Relaxed structures from a DFT study of Ge on Sc's site at the superlattice intrinsic stacking fault on (111) in Al3Sc (Pm-3m)

They can include metastable forms and reference structures, such as a clean host or a free molecule. Learned potentials proposed many of the starting structures, and made any amorphous part.

A guest at one site (Al90GeSc29), relaxed in r2SCAN:
120
Lattice="8.6692 -5.0052 0 0 10.0104 0 -2.8897 -1.6684 23.5511" pbc="T T T"
Sc 5.782 -3.333 1.212
Al 1.447 -0.829 1.211
Al 4.338 -0.83 1.21
Al 7.227 -0.83 1.21
Al 0.003 1.672 1.211
Sc 2.893 1.673 1.211
Al 5.782 1.673 1.209
Al 1.448 4.176 1.21
Al 4.337 4.175 1.209
Al 7.226 4.175 1.207
Sc 0.001 6.679 1.212
Al 2.892 6.679 1.21
Al 7.229 -4.167 3.575
Sc 2.893 -1.664 3.57
Al 5.782 -1.662 3.575
Al 1.449 0.84 3.573
Al 4.338 0.839 3.573
Al 7.225 0.839 3.573
Sc 0.002 3.342 3.57
Al 2.892 3.342 3.573
Sc 5.782 3.341 3.567
Al 1.448 5.843 3.575
Al 4.336 5.843 3.573
Al 0.003 8.349 3.575
Al 4.336 -2.496 5.939
Al 7.231 -2.496 5.939
Sc 0.005 0.006 5.945
Al 2.894 0.002 5.933
Sc 5.782 0.005 5.944
Al 1.446 2.51 5.933
Al 4.342 2.51 5.932
Al 7.225 2.51 5.939
Al 0.004 5.008 5.939
Sc 2.892 5.01 5.944
Al 5.783 5.007 5.939
Al 1.451 7.515 5.939
Sc 5.785 -3.33 8.314
Al 1.461 -0.83 8.288
Al 4.329 -0.83 8.291
Al 7.224 -0.825 8.286
Al 0.009 1.685 8.288
Sc 2.895 1.675 8.309
Al 5.781 1.684 8.288
Al 1.443 4.169 8.291
Al 4.346 4.169 8.288
Al 7.234 4.18 8.286
Sc 0.006 6.68 8.314
Al 2.895 6.673 8.286
Al 7.326 -4.191 10.643
Sc 2.894 -1.712 10.644
Al 5.755 -1.565 10.642
Al 7.13 0.814 10.644
Sc -0.039 3.367 10.644
Sc 5.827 3.367 10.642
Al 1.519 5.772 10.642
Al 4.267 5.773 10.644
Al 0.03 8.445 10.643
Al 1.439 0.834 10.674
Al 4.35 0.833 10.675
Al 2.893 3.355 10.675
Sc 5.78 -3.332 12.95
Sc 0.002 6.677 12.95
Al 2.893 -3.467 12.98
Al -1.327 -0.763 12.981
Al 1.415 -0.774 12.973
Al 4.366 -0.773 12.972
Al 0.034 1.618 12.973
Al 5.746 1.621 12.974
Al -1.559 4.244 12.98
Al 1.511 4.172 12.972
Al 4.274 4.17 12.974
Ge 2.875 1.663 13.067
Al 4.349 -4.175 15.31
Al 0.014 -1.673 15.313
Sc 2.89 -1.702 15.314
Al 5.767 -1.671 15.313
Al 1.459 0.846 15.294
Al 4.321 0.848 15.293
Al -1.445 0.853 15.313
Al 2.892 3.323 15.293
Sc -0.031 3.359 15.314
Sc 5.813 3.359 15.317
Al 1.434 5.835 15.313
Al -1.444 5.858 15.31
Al 5.777 -4.998 17.674
Al 1.444 -2.496 17.675
Al 4.34 -2.495 17.674
Sc -0.004 0.001 17.664
Al 2.891 0.005 17.662
Sc 5.787 0.002 17.664
Al -1.442 2.503 17.675
Al 1.447 2.506 17.662
Al 4.335 2.506 17.662
Al 0.006 5.011 17.674
Sc 2.892 5.015 17.664
Al -1.443 7.507 17.674
Al 2.893 -3.33 20.039
Sc 5.782 -3.332 20.036
Al -1.444 -0.83 20.041
Al 1.448 -0.83 20.034
Al 4.336 -0.829 20.034
Al 0.003 1.674 20.034
Sc 2.893 1.673 20.019
Al 5.782 1.673 20.034
Al -1.44 4.175 20.039
Al 1.447 4.175 20.034
Al 4.337 4.176 20.034
Sc 0.003 6.678 20.036
Al 4.337 -4.166 22.399
Al 0.003 -1.663 22.398
Sc 2.893 -1.664 22.4
Al 5.783 -1.662 22.398
Al -1.442 0.839 22.398
Al 1.449 0.84 22.394
Al 4.337 0.84 22.394
Sc 0.003 3.343 22.4
Al 2.893 3.34 22.394
Sc 5.782 3.342 22.4
Al -1.443 5.844 22.399
Al 1.449 5.844 22.398

A guest at one site (Al90GeSc29), relaxed in r2SCAN:
120
Lattice="8.6692 -5.0052 0 0 10.0104 0 -2.8897 -1.6684 23.5511" pbc="T T T"
Sc 5.776 -3.335 1.214
Al 1.44 -0.832 1.209
Al 4.331 -0.832 1.21
Al 7.221 -0.833 1.211
Al -0.003 1.668 1.209
Sc 2.886 1.67 1.212
Al 5.777 1.667 1.212
Al 1.442 4.172 1.21
Al 4.33 4.174 1.212
Al 7.223 4.174 1.209
Sc -0.003 6.675 1.214
Al 2.887 6.675 1.211
Al 7.224 -4.17 3.573
Sc 2.886 -1.667 3.571
Al 5.777 -1.665 3.574
Al 1.441 0.835 3.57
Al 4.333 0.834 3.573
Al 7.221 0.835 3.573
Sc -0.003 3.338 3.571
Al 2.886 3.34 3.573
Sc 5.777 3.339 3.572
Al 1.444 5.84 3.574
Al 4.331 5.841 3.573
Al -0.003 8.346 3.573
Al 4.33 -2.498 5.937
Al 7.226 -2.499 5.934
Sc -0.001 0.003 5.946
Al 2.889 0 5.936
Sc 5.778 0.002 5.947
Al 1.442 2.506 5.936
Al 4.336 2.507 5.935
Al 7.221 2.506 5.935
Al -0.001 5.004 5.937
Sc 2.888 5.007 5.947
Al 5.778 5.005 5.935
Al 1.445 7.512 5.934
Sc 5.781 -3.333 8.295
Al 1.451 -0.834 8.293
Al 4.33 -0.833 8.298
Al 7.232 -0.832 8.295
Al 0.001 1.678 8.293
Sc 2.893 1.674 8.297
Al 5.781 1.68 8.29
Al 1.441 4.171 8.298
Al 4.342 4.172 8.29
Al 7.219 4.171 8.291
Sc 0.001 6.678 8.295
Al 2.893 6.684 8.295
Al 7.296 -4.212 10.625
Al 5.78 -1.573 10.626
Al 1.366 0.792 10.628
Al 4.414 0.798 10.63
Al 7.15 0.798 10.631
Al 2.895 3.428 10.63
Al 1.525 5.797 10.626
Al 4.263 5.798 10.631
Al -0.003 8.429 10.625
Sc 2.892 -1.664 10.667
Sc 0.002 3.341 10.667
Sc 5.781 3.341 10.668
Sc 5.775 -3.294 12.929
Sc 2.868 1.659 12.933
Sc 0.033 6.653 12.929
Al 2.911 -3.422 12.981
Al -1.413 -0.812 12.996
Al 1.36 -0.798 12.981
Al 4.408 -0.763 12.983
Al -0.014 1.581 12.981
Al 5.782 1.662 13.023
Al -1.511 4.237 12.981
Al 1.541 4.204 12.983
Al 4.328 4.181 13.023
Al 4.358 -4.197 15.313
Al 0.024 -1.685 15.306
Sc 2.894 -1.662 15.31
Al 5.78 -1.672 15.321
Al 1.464 0.849 15.311
Al -1.45 0.868 15.306
Al 4.358 0.897 15.319
Sc 0.005 3.342 15.31
Al 2.953 3.331 15.319
Al 1.439 5.846 15.321
Al -1.458 5.877 15.313
Ge 6.017 3.477 15.441
Al 4.345 2.512 17.642
Al 5.764 -5.002 17.669
Al 1.442 -2.493 17.672
Al 4.334 -2.51 17.667
Sc 0.021 0.015 17.661
Al 2.899 0.01 17.673
Sc 5.777 -0.029 17.67
Al -1.441 2.5 17.672
Al 1.456 2.511 17.673
Al -0.01 5.013 17.667
Sc 2.86 5.022 17.67
Al -1.453 7.498 17.669
Al 2.892 -3.338 20.039
Sc 5.778 -3.328 20.041
Al -1.447 -0.832 20.022
Al 1.439 -0.831 20.036
Al 4.332 -0.828 20.039
Al -0.003 1.667 20.036
Sc 2.881 1.667 20.047
Al 5.773 1.67 20.021
Al -1.448 4.179 20.039
Al 1.446 4.17 20.039
Al 4.33 4.17 20.021
Sc 0.004 6.673 20.041
Al 4.333 -4.17 22.4
Al -0.003 -1.666 22.397
Sc 2.888 -1.666 22.397
Al 5.778 -1.663 22.402
Al -1.447 0.836 22.397
Al 1.439 0.834 22.402
Al 4.334 0.835 22.399
Sc -0.002 3.34 22.397
Al 2.887 3.34 22.399
Sc 5.776 3.338 22.38
Al -1.447 5.842 22.4
Al 1.446 5.84 22.402

A guest at one site (Al90GeSc29), relaxed in r2SCAN:
120
Lattice="8.6692 -5.0052 0 0 10.0104 0 -2.8897 -1.6684 23.5511" pbc="T T T"
Sc 5.783 -3.332 1.211
Al 1.447 -0.829 1.212
Al 4.338 -0.83 1.211
Al 7.23 -0.831 1.214
Al 0.003 1.673 1.212
Sc 2.893 1.673 1.201
Al 5.783 1.673 1.212
Al 1.448 4.177 1.211
Al 4.338 4.177 1.212
Al 7.228 4.176 1.215
Sc 0.003 6.679 1.211
Al 2.893 6.682 1.214
Al 7.228 -4.167 3.571
Sc 2.893 -1.663 3.571
Al 5.782 -1.662 3.572
Al 1.447 0.839 3.568
Al 4.339 0.839 3.571
Al 7.226 0.839 3.571
Sc 0.003 3.342 3.571
Al 2.893 3.343 3.571
Sc 5.782 3.341 3.572
Al 1.449 5.843 3.572
Al 4.337 5.843 3.571
Al 0.002 8.349 3.571
Al 4.335 -2.495 5.931
Al 7.23 -2.495 5.93
Sc 0.003 0.005 5.941
Al 2.893 0.003 5.93
Sc 5.782 0.005 5.945
Al 1.446 2.509 5.93
Al 4.339 2.508 5.93
Al 7.225 2.509 5.931
Al 0.004 5.007 5.931
Sc 2.893 5.01 5.945
Al 5.783 5.008 5.931
Al 1.451 7.514 5.93
Sc 5.785 -3.331 8.29
Al 1.454 -0.831 8.284
Al 4.331 -0.832 8.288
Al 7.236 -0.833 8.286
Al 0.005 1.68 8.284
Sc 2.895 1.675 8.288
Al 5.784 1.683 8.286
Al 1.442 4.172 8.288
Al 4.347 4.172 8.286
Al 7.225 4.174 8.288
Sc 0.005 6.68 8.29
Al 2.894 6.688 8.286
Al 7.3 -4.207 10.628
Sc 2.891 -1.662 10.65
Al 5.781 -1.581 10.627
Al 1.379 0.799 10.628
Al 4.408 0.799 10.627
Al 7.156 0.798 10.628
Sc 0.004 3.34 10.65
Al 2.893 3.423 10.627
Al 1.519 5.802 10.627
Al 4.266 5.804 10.628
Al 0.003 8.43 10.628
Sc 5.786 3.344 10.65
Al 2.89 -3.416 12.974
Sc 5.778 -3.331 12.951
Al -1.366 -0.785 12.984
Al 1.371 -0.784 12.984
Al 4.407 -0.786 12.973
Al 0.004 1.584 12.984
Al 5.784 1.589 12.974
Sc 2.895 1.675 12.952
Al -1.517 4.216 12.974
Al 1.52 4.214 12.973
Al 4.265 4.22 12.974
Sc 0.002 6.674 12.951
Al 4.353 -4.173 15.319
Sc 2.915 -1.68 15.297
Al 5.795 -1.677 15.323
Al 4.317 0.83 15.323
Al 2.875 3.328 15.323
Sc 5.753 3.325 15.295
Sc 0 3.369 15.297
Al -1.44 5.861 15.319
Al 1.442 5.862 15.323
Al 0 -1.631 15.36
Al -1.415 0.82 15.36
Al 1.416 0.821 15.36
Al 5.813 -5 17.669
Al 1.431 -2.464 17.671
Al 4.335 -2.496 17.677
Al 2.849 0.005 17.672
Sc 5.783 0.004 17.665
Al -1.421 2.476 17.671
Al 1.426 2.47 17.672
Al 4.338 2.508 17.68
Al 0.003 5.007 17.677
Sc 2.892 5.011 17.665
Al -1.427 7.54 17.669
Ge -0.034 -0.016 17.833
Al 2.884 -3.332 20.034
Sc 5.757 -3.316 20.05
Al -1.443 -0.83 20.033
Al 1.448 -0.824 20.026
Al 4.334 -0.82 20.035
Al 0.008 1.67 20.026
Al 5.792 1.672 20.034
Al -1.446 4.169 20.034
Al 1.454 4.168 20.035
Al 4.341 4.185 20.034
Sc 0.004 6.649 20.05
Sc 2.922 1.69 20.052
Al 4.34 -4.167 22.403
Al 0.005 -1.664 22.393
Sc 2.899 -1.665 22.402
Al 5.786 -1.663 22.402
Al -1.441 0.842 22.393
Al 1.449 0.84 22.393
Al 4.338 0.838 22.404
Sc 0.005 3.348 22.402
Al 2.892 3.343 22.404
Sc 5.78 3.34 22.402
Al -1.442 5.847 22.403
Al 1.45 5.847 22.402

A guest at one site (Al90GeSc29), relaxed in r2SCAN:
120
Lattice="8.6692 -5.0052 0 0 10.0104 0 -2.8897 -1.6684 23.5511" pbc="T T T"
Sc 5.783 -3.326 1.22
Al 1.446 -0.829 1.22
Al 4.337 -0.826 1.217
Al 7.232 -0.828 1.218
Al 0.003 1.672 1.22
Sc 2.893 1.674 1.223
Al 5.785 1.668 1.208
Al 1.45 4.174 1.217
Al 4.335 4.181 1.208
Al 7.232 4.179 1.203
Sc 0.008 6.676 1.22
Al 2.896 6.681 1.218
Al 7.232 -4.167 3.575
Sc 2.896 -1.661 3.575
Al 5.785 -1.659 3.581
Al 1.453 0.842 3.581
Al 4.344 0.838 3.577
Al 7.227 0.839 3.576
Sc 0.007 3.343 3.575
Al 2.894 3.348 3.577
Sc 5.785 3.343 3.561
Al 1.452 5.844 3.581
Al 4.337 5.844 3.576
Al 0.005 8.352 3.575
Al 4.339 -2.495 5.937
Al 7.231 -2.496 5.936
Al 2.895 0.005 5.936
Al 1.449 2.51 5.936
Al 4.343 2.51 5.931
Al 7.226 2.512 5.933
Al 0.006 5.01 5.937
Al 5.786 5.007 5.933
Al 1.451 7.515 5.936
Sc 0.006 0.006 5.952
Sc 5.784 0.006 5.951
Sc 2.895 5.011 5.951
Sc 5.787 -3.33 8.297
Al 1.46 -0.831 8.289
Al 4.334 -0.832 8.291
Al 7.238 -0.83 8.289
Al 0.007 1.685 8.289
Sc 2.897 1.676 8.293
Al 5.786 1.684 8.289
Al 1.444 4.174 8.291
Al 4.349 4.174 8.289
Al 7.222 4.173 8.29
Sc 0.007 6.682 8.297
Al 2.897 6.688 8.289
Al 7.304 -4.205 10.632
Al 5.783 -1.577 10.632
Al 1.385 0.803 10.635
Al 4.407 0.803 10.634
Al 7.158 0.802 10.633
Al 2.896 3.42 10.634
Al 1.523 5.802 10.632
Al 4.271 5.803 10.633
Al 0.007 8.433 10.632
Sc 2.897 -1.664 10.651
Sc 0.005 3.346 10.651
Sc 5.788 3.345 10.651
Al 2.896 -3.416 12.977
Sc 5.784 -3.33 12.958
Al -1.368 -0.787 12.978
Al 1.381 -0.787 12.978
Al 4.409 -0.786 12.978
Al 0.006 1.594 12.978
Al 5.786 1.595 12.98
Sc 2.897 1.676 12.974
Al -1.513 4.221 12.977
Al 1.521 4.216 12.978
Al 4.271 4.218 12.98
Sc 0.005 6.679 12.958
Al 4.348 -4.164 15.32
Al 0.003 -1.672 15.323
Sc 2.892 -1.673 15.313
Al 5.78 -1.671 15.321
Al -1.449 0.844 15.323
Al 1.454 0.843 15.325
Al 4.334 0.844 15.333
Sc -0.005 3.346 15.313
Al 2.895 3.337 15.333
Sc 5.788 3.345 15.314
Al 1.44 5.846 15.321
Al -1.435 5.852 15.32
Al 5.774 -5 17.682
Al 1.442 -2.495 17.681
Al 4.345 -2.49 17.685
Sc -0.015 -0.006 17.662
Al 2.908 -0.009 17.661
Sc 5.814 -0.009 17.656
Al -1.442 2.501 17.681
Al 1.443 2.528 17.661
Al 4.328 2.502 17.709
Al 0.013 5.013 17.685
Sc 2.896 5.044 17.656
Al -1.446 7.506 17.682
Ge 2.7 1.562 19.815
Al 2.896 -3.332 20.038
Sc 5.784 -3.334 20.047
Al -1.448 -0.833 20.045
Al 4.325 -0.791 20.048
Al 5.721 1.671 20.043
Al 1.474 4.146 20.048
Al 4.305 4.124 20.043
Al -1.441 4.179 20.038
Sc 0.002 6.681 20.047
Al 1.455 -0.832 20.056
Al 0.004 1.681 20.056
Al 4.342 -4.181 22.403
Al 0.014 -1.659 22.407
Sc 2.897 -1.696 22.419
Al 5.772 -1.661 22.405
Al -1.433 0.847 22.407
Al 1.479 0.857 22.373
Al 4.309 0.857 22.355
Al 2.894 3.308 22.355
Sc -0.023 3.362 22.419
Sc 5.807 3.356 22.414
Al 1.445 5.834 22.405
Al -1.452 5.856 22.403

A guest at one site (Al90GeSc29), relaxed in r2SCAN:
120
Lattice="8.6692 -5.0052 0 0 10.0104 0 -2.8897 -1.6684 23.5511" pbc="T T T"
Sc 5.758 -3.316 1.22
Al 1.447 -0.823 1.193
Al 4.332 -0.821 1.205
Al 7.224 -0.837 1.209
Al 0.008 1.67 1.193
Sc 2.921 1.69 1.224
Al 5.791 1.671 1.209
Al 1.452 4.167 1.205
Al 4.34 4.185 1.209
Al 7.224 4.174 1.218
Sc 0.004 6.649 1.22
Al 2.884 6.679 1.209
Al 7.229 -4.164 3.566
Sc 2.899 -1.666 3.572
Al 5.786 -1.66 3.575
Al 1.448 0.839 3.563
Al 4.34 0.837 3.577
Al 7.226 0.84 3.574
Sc 0.004 3.348 3.572
Al 2.892 3.345 3.577
Sc 5.78 3.34 3.573
Al 1.453 5.846 3.575
Al 4.338 5.843 3.574
Al 0.006 8.347 3.566
Al 4.341 -2.497 5.936
Al 7.231 -2.494 5.935
Sc 0.004 0.006 5.934
Al 2.895 0.004 5.935
Sc 5.785 0.007 5.945
Al 1.448 2.51 5.935
Al 4.342 2.51 5.937
Al 7.227 2.509 5.934
Al 0.005 5.013 5.936
Sc 2.895 5.011 5.945
Al 5.783 5.009 5.934
Al 1.453 7.515 5.935
Sc 5.787 -3.331 8.296
Al 1.456 -0.83 8.286
Al 4.332 -0.832 8.289
Al 7.237 -0.831 8.287
Al 0.006 1.681 8.286
Sc 2.895 1.675 8.298
Al 5.786 1.684 8.286
Al 1.443 4.173 8.289
Al 4.349 4.174 8.286
Al 7.222 4.173 8.286
Sc 0.006 6.682 8.296
Al 2.896 6.688 8.287
Al 7.3 -4.209 10.628
Al 5.784 -1.579 10.629
Al 1.376 0.798 10.629
Al 4.412 0.799 10.629
Al 7.158 0.8 10.629
Al 2.895 3.426 10.629
Al 1.522 5.804 10.629
Al 4.268 5.804 10.629
Al 0.002 8.431 10.628
Sc 2.894 -1.662 10.653
Sc 0.005 3.342 10.653
Sc 5.784 3.343 10.65
Al 2.896 -3.415 12.978
Sc 5.783 -3.33 12.952
Al -1.375 -0.791 12.979
Al 1.375 -0.787 12.978
Al 4.409 -0.785 12.977
Al 0.003 1.589 12.978
Al 5.784 1.596 12.98
Sc 2.892 1.673 12.952
Al -1.513 4.22 12.978
Al 1.522 4.216 12.977
Al 4.272 4.216 12.98
Sc 0.005 6.678 12.952
Al 4.347 -4.162 15.317
Al 0.002 -1.675 15.321
Sc 2.89 -1.665 15.312
Al 5.781 -1.673 15.316
Al -1.452 0.844 15.321
Al 1.452 0.842 15.314
Al 4.329 0.844 15.32
Sc 0 3.34 15.312
Al 2.892 3.332 15.32
Sc 5.782 3.341 15.334
Al 1.439 5.847 15.316
Al -1.434 5.851 15.317
Al 5.783 -4.994 17.687
Al 1.444 -2.498 17.673
Al 4.338 -2.502 17.671
Sc 0.006 0.007 17.658
Al 2.894 0.005 17.671
Sc 5.783 0.001 17.658
Al -1.444 2.504 17.673
Al 1.449 2.508 17.671
Al 4.333 2.505 17.686
Al 0 5.013 17.671
Sc 2.889 5.012 17.658
Al -1.436 7.51 17.687
Al 2.907 -3.338 20.037
Sc 5.784 -3.3 20.026
Al 1.438 -0.839 20.035
Al 4.335 -0.818 20.036
Al -0.011 1.67 20.035
Sc 2.865 1.657 20.024
Al -1.44 4.191 20.037
Al 1.456 4.168 20.036
Sc 0.031 6.664 20.026
Al -1.469 -0.845 20.081
Al 5.785 1.703 20.069
Al 4.364 4.163 20.069
Al 4.362 -4.196 22.393
Al -0.046 -1.663 22.395
Sc 2.895 -1.664 22.396
Al 5.784 -1.666 22.398
Al -1.466 0.797 22.395
Al 1.449 0.84 22.403
Al 4.35 0.854 22.39
Sc 0.004 3.344 22.396
Al 2.912 3.345 22.39
Al 1.446 5.847 22.398
Al -1.456 5.88 22.393
Ge 5.684 3.285 22.552
